Relaxed structures: I4/mcm TiSb2(101) on Pnma CaSnO3(001)

3 cells of TiSb2(101) on 2 of CaSnO3(001), with [1-1-1] along [100]; the film is strained by +4.5% and −3.1% in the plane and −0.7% along its normal. The learned potential PET-MAD placed the film on the substrate, for up to three pairs of terminations. DFT then relaxed up to 6 Å on each side of the interface, with the rest of the substrate held and the rest of the film rigid, and the same atoms of each slab alone.

The interface (28 Ca, 84 O, 36 Sb, 28 Sn and 18 Ti atoms), relaxed in r2SCAN+rVV10:
194
Lattice="5.6828 0 0 0 15.7708 0 0 0 44.8" pbc="T T F"
O 1.856 0.077 6.559
O 1.857 3.865 6.56
O 1.856 7.962 6.559
O 1.857 11.751 6.56
O 5.346 5.914 6.774
O 5.346 13.799 6.774
Ca 2.968 5.916 7.04
Ca 2.968 13.802 7.04
Ca 2.935 1.973 7.309
Ca 2.935 9.859 7.309
Sn 0.146 4.022 7.504
Sn 0.145 7.806 7.502
Sn 0.146 11.907 7.504
Sn 0.145 15.691 7.502
O 5.314 1.972 7.57
O 5.314 9.857 7.57
O 3.999 4.301 8.487
O 4.001 7.527 8.487
O 3.999 12.187 8.487
O 4.001 15.412 8.487
O 1.009 4.285 9.299
O 1.01 7.541 9.298
O 1.009 12.17 9.299
O 1.01 15.426 9.298
O 2.567 1.97 9.581
O 2.567 9.856 9.581
Sn 2.828 3.944 10.173
Ca 5.336 5.914 10.186
Sn 2.829 7.883 10.173
Sn 2.828 11.829 10.173
Ca 5.336 13.8 10.186
Sn 2.829 15.769 10.173
Ca 0.265 1.972 10.268
Ca 0.265 9.857 10.268
O 3.052 5.915 10.747
O 3.052 13.8 10.747
O 4.504 0.44 11.299
O 4.503 3.503 11.3
O 4.504 8.325 11.299
O 4.503 11.388 11.3
O 1.7 0.425 11.867
O 1.7 3.517 11.867
O 1.7 8.311 11.867
O 1.7 11.403 11.867
O 0.218 5.914 12.384
O 0.218 13.799 12.384
Ca 3.147 1.971 12.877
Ca 3.147 9.857 12.877
Sn 0 0 12.954
Sn 0 3.943 12.954
Ca 2.535 5.914 13.031
Sn 0 7.885 12.954
Sn 0 11.828 12.954
Ca 2.535 13.799 13.031
O 5.465 1.971 13.524
O 5.465 9.857 13.524
O 3.982 4.368 14.041
O 3.982 7.46 14.041
O 3.982 12.254 14.041
O 3.982 15.345 14.041
O 1.141 4.368 14.622
O 1.141 7.46 14.622
O 1.141 12.254 14.622
O 1.141 15.345 14.622
O 2.624 1.971 15.139
O 2.624 9.857 15.139
Ca 5.377 5.914 15.632
Ca 5.377 13.799 15.632
Sn 2.841 0 15.709
Sn 2.841 3.943 15.709
Sn 2.841 7.885 15.709
Sn 2.841 11.828 15.709
Ca 0.306 1.971 15.786
Ca 0.306 9.857 15.786
O 3.059 5.914 16.279
O 3.059 13.799 16.279
O 4.542 0.425 16.796
O 4.542 3.517 16.796
O 4.542 8.311 16.796
O 4.542 11.403 16.796
O 1.7 0.425 17.377
O 1.7 3.517 17.377
O 1.7 8.311 17.377
O 1.7 11.403 17.377
O 0.218 5.914 17.894
O 0.218 13.799 17.894
Ca 3.147 1.971 18.387
Ca 3.147 9.857 18.387
Sn 0 0 18.464
Sn 0 3.943 18.464
Ca 2.535 5.914 18.541
Sn 0 7.885 18.464
Sn 0 11.828 18.464
Ca 2.535 13.799 18.541
O 5.465 1.971 19.034
O 5.465 9.857 19.034
O 3.982 4.368 19.551
O 3.982 7.46 19.551
O 3.982 12.254 19.551
O 3.982 15.345 19.551
O 1.149 4.397 20.117
O 1.149 7.433 20.122
O 1.113 12.236 20.123
O 1.122 15.369 20.141
O 2.589 1.979 20.622
O 2.618 9.861 20.624
Ca 5.358 5.905 21.05
Ca 5.357 13.81 21.061
Sn 2.826 0.048 21.21
Sn 2.81 3.942 21.228
Sn 2.81 7.893 21.215
Sn 2.833 11.821 21.183
Ca 0.252 1.962 21.336
Ca 0.254 9.985 21.316
O 3.062 13.824 21.616
O 3.109 5.933 21.836
O 4.473 8.361 22.333
O 4.457 0.492 22.406
O 4.456 3.518 22.37
O 4.436 11.404 22.477
O 1.601 3.399 22.812
O 1.612 8.549 22.81
O 1.64 11.562 22.83
O 1.646 0.342 22.949
O 0.521 6.005 23.204
O 0.082 13.811 23.271
Ca 2.445 13.775 23.709
Ca 2.998 10.048 23.807
Sn 0.018 7.824 23.863
Ca 3.051 1.912 23.976
Sn 0.005 4.058 23.986
Ca 2.722 5.792 24.117
Sn 5.573 15.656 24.073
Sn 5.6 11.95 24.209
O 5.352 1.758 24.834
O 4.854 9.452 24.894
O 3.734 15.222 25.008
O 4.331 6.972 25.229
O 2.837 3.861 25.292
O 3.653 12.556 25.308
Ti 4.474 8.381 26.435
Sb 1.662 8.517 26.436
Ti 3.757 14.039 26.414
Sb 0.895 13.782 26.488
Sb 5.553 2.701 26.84
Ti 2.467 3.619 26.994
Sb 2.491 0.879 27.516
Sb 0.934 5.941 27.598
Sb 4.397 11.103 27.689
Sb 3.835 5.531 28.652
Sb 5.655 0.196 28.788
Sb 1.809 10.748 28.889
Ti 0.102 13.064 29.135
Ti 2.059 7.871 29.247
Ti 3.999 2.539 29.285
Sb 4.851 8.586 29.494
Sb 2.921 13.825 29.581
Sb 1.132 3.323 29.695
Sb 4.676 11.127 30.945
Sb 2.831 0.572 30.989
Sb 0.96 5.88 31.024
Ti 5.623 1.415 31.444
Ti 3.759 6.648 31.402
Ti 1.804 11.952 31.468
Sb 3.854 3.816 31.818
Sb 1.96 9.073 31.818
Sb 0.066 14.33 31.818
Sb 1.431 3.105 33.182
Sb 5.22 8.361 33.182
Sb 3.325 13.618 33.182
Ti 1.593 0.247 33.605
Ti 5.382 5.504 33.605
Ti 3.487 10.761 33.605
Sb 4.391 1.061 33.998
Sb 2.497 6.318 33.998
Sb 0.603 11.575 33.998
Sb 4.268 3.574 35.311
Sb 2.374 8.831 35.311
Sb 0.48 14.088 35.311
Ti 1.404 4.336 35.727
Ti 5.193 9.593 35.727
Ti 3.299 14.85 35.727
Sb 1.526 1.406 36.34
Sb 5.315 6.662 36.34
Sb 3.42 11.919 36.34
Sb 4.615 0.814 37.702
Sb 2.72 6.071 37.702
Sb 0.826 11.328 37.702
Ti 3.021 3.308 37.806
Ti 1.127 8.565 37.806
Ti 4.915 13.822 37.806
Sb 0.27 3.804 38.318
Sb 4.059 9.061 38.318
Sb 2.164 14.318 38.318

The strained slab of I4/mcm TiSb2(101) alone (36 Sb and 18 Ti atoms), relaxed in r2SCAN+rVV10:
54
Lattice="5.6828 0 0 0 15.7708 0 0 0 25.6" pbc="T T F"
Sb 5.026 3.151 6.982
Sb 3.131 8.408 6.982
Sb 1.237 13.665 6.982
Ti 2.308 3.64 7.496
Ti 0.413 8.897 7.496
Ti 4.202 14.154 7.496
Sb 2.624 0.9 7.666
Sb 0.73 6.157 7.666
Sb 4.519 11.414 7.666
Sb 5.661 0.316 8.896
Sb 3.767 5.573 8.896
Sb 1.873 10.83 8.896
Ti 3.928 2.659 9.598
Ti 2.034 7.916 9.598
Ti 0.14 13.173 9.598
Sb 1.062 3.4 9.996
Sb 4.85 8.657 9.996
Sb 2.956 13.914 9.996
Sb 2.811 0.667 11.304
Sb 0.917 5.924 11.304
Sb 4.706 11.181 11.304
Ti 5.609 1.464 11.705
Ti 3.714 6.721 11.705
Ti 1.82 11.978 11.705
Sb 3.84 3.877 12.12
Sb 1.946 9.134 12.12
Sb 0.052 14.391 12.12
Sb 1.417 3.166 13.484
Sb 5.206 8.422 13.484
Sb 3.311 13.679 13.484
Ti 1.579 0.308 13.907
Ti 5.368 5.564 13.907
Ti 3.474 10.821 13.907
Sb 4.377 1.122 14.3
Sb 2.483 6.379 14.3
Sb 0.589 11.635 14.3
Sb 4.255 3.635 15.613
Sb 2.361 8.892 15.613
Sb 0.466 14.149 15.613
Ti 1.391 4.397 16.029
Ti 5.179 9.653 16.029
Ti 3.285 14.911 16.029
Sb 1.513 1.466 16.642
Sb 5.301 6.723 16.642
Sb 3.407 11.98 16.642
Sb 4.601 0.875 18.004
Sb 2.707 6.132 18.004
Sb 0.812 11.389 18.004
Ti 3.007 3.369 18.107
Ti 1.113 8.626 18.107
Ti 4.901 13.883 18.107
Sb 0.256 3.865 18.619
Sb 4.045 9.122 18.619
Sb 2.151 14.379 18.619
